Relaxed surfaces of InAlCu2Te4 (I-42m)

Miller indices refer to the conventional cell with roughly a = 6.1 Å, c = 12.1 Å. A slab's termination, or an adsorbate's site, needn't be the most stable one. Unless it was free, the lattice is the bulk crystal's, which may come from another functional.

A (001) slab (3 Al, 6 Cu, 3 In and 12 Te atoms), relaxed in r2SCAN+rVV10:
24
Lattice="6.1008 0 0 0 6.1008 0 0 0 32.635" pbc="T T F"
Te 1.616 1.266 8.519
Cu 0 3.05 8.508
Te 4.485 4.835 8.519
Al 0 0 10.2
In 3.05 3.05 10.203
Te 4.669 1.46 11.882
Te 1.432 4.641 11.882
Cu 3.05 0 13.246
Cu 0 3.05 13.289
Te 1.609 1.597 14.656
Te 4.492 4.503 14.656
In 0 0 16.318
Al 3.05 3.05 16.318
Te 4.492 1.597 17.979
Te 1.609 4.503 17.979
Cu 0 3.05 19.346
Cu 3.05 0 19.389
Te 1.432 1.46 20.753
Te 4.669 4.641 20.753
Al 0 0 22.435
In 3.05 3.05 22.432
Te 4.485 1.266 24.116
Cu 0 3.05 24.127
Te 1.616 4.835 24.116

A (001) slab (3 Al, 6 Cu, 3 In and 12 Te atoms), relaxed in r2SCAN+rVV10 with the first 12 atoms held:
24
Lattice="6.1008 0 0 0 6.1008 0 0 0 31.2469" pbc="T T F"
Te 4.498 1.603 11.88
Te 1.603 4.498 11.88
Cu 3.05 0 13.268
Cu 0 3.05 13.268
Te 1.447 1.447 14.656
Te 4.654 4.654 14.656
Al 0 0 16.318
In 3.05 3.05 16.318
Te 4.654 1.447 17.979
Te 1.447 4.654 17.979
Cu 3.05 0 19.367
Cu 0 3.05 19.367
Cu 3.05 0 7.497
Cu 0 3.05 7.497
Te 1.681 1.681 8.433
Te 4.42 4.42 8.433
In 0 0 10.171
Al 3.05 3.05 10.292
Te 1.595 1.595 20.73
Te 4.506 4.506 20.73
Al 3.05 3.05 22.436
In 0 0 22.476
Te 4.488 1.613 24.061
Te 1.613 4.488 24.061

A (102) slab (5 Al, 10 Cu, 5 In and 20 Te atoms), relaxed in r2SCAN+rVV10:
40
Lattice="6.1008 0 0 0 17.2521 0 0 0 23.2694" pbc="T T F"
Te 1.624 2.43 6.985
Te 1.513 10.882 7.086
Te 1.462 6.564 7.16
Te 1.607 15.009 7.241
In 0.454 0.192 7.949
Cu 0.397 4.395 7.919
Al 0.439 8.797 7.992
Cu 0.357 12.937 7.952
Cu 2.719 2.139 9.282
Cu 2.724 10.745 9.341
Te 4.37 12.806 9.338
Te 4.533 4.078 9.442
In 3.025 6.423 9.491
Al 2.997 15.039 9.454
Te 4.318 0.086 9.603
Te 4.501 8.834 9.589
Te 1.352 2.125 11.487
Cu 5.98 0.007 11.573
Al 5.977 4.311 11.635
Te 1.499 10.63 11.624
In 5.981 12.937 11.635
Te 1.499 15.245 11.646
Cu 5.98 8.616 11.696
Te 1.352 6.498 11.782
Te 4.318 8.537 13.666
Te 4.501 17.041 13.681
In 3.025 2.199 13.779
Te 4.533 4.544 13.827
Al 2.997 10.836 13.815
Te 4.37 13.069 13.931
Cu 2.724 15.13 13.929
Cu 2.719 6.483 13.987
In 0.454 8.43 15.321
Cu 0.357 12.938 15.317
Al 0.439 17.078 15.277
Cu 0.397 4.228 15.351
Te 1.607 10.866 16.029
Te 1.462 2.059 16.109
Te 1.513 14.993 16.184
Te 1.624 6.192 16.284
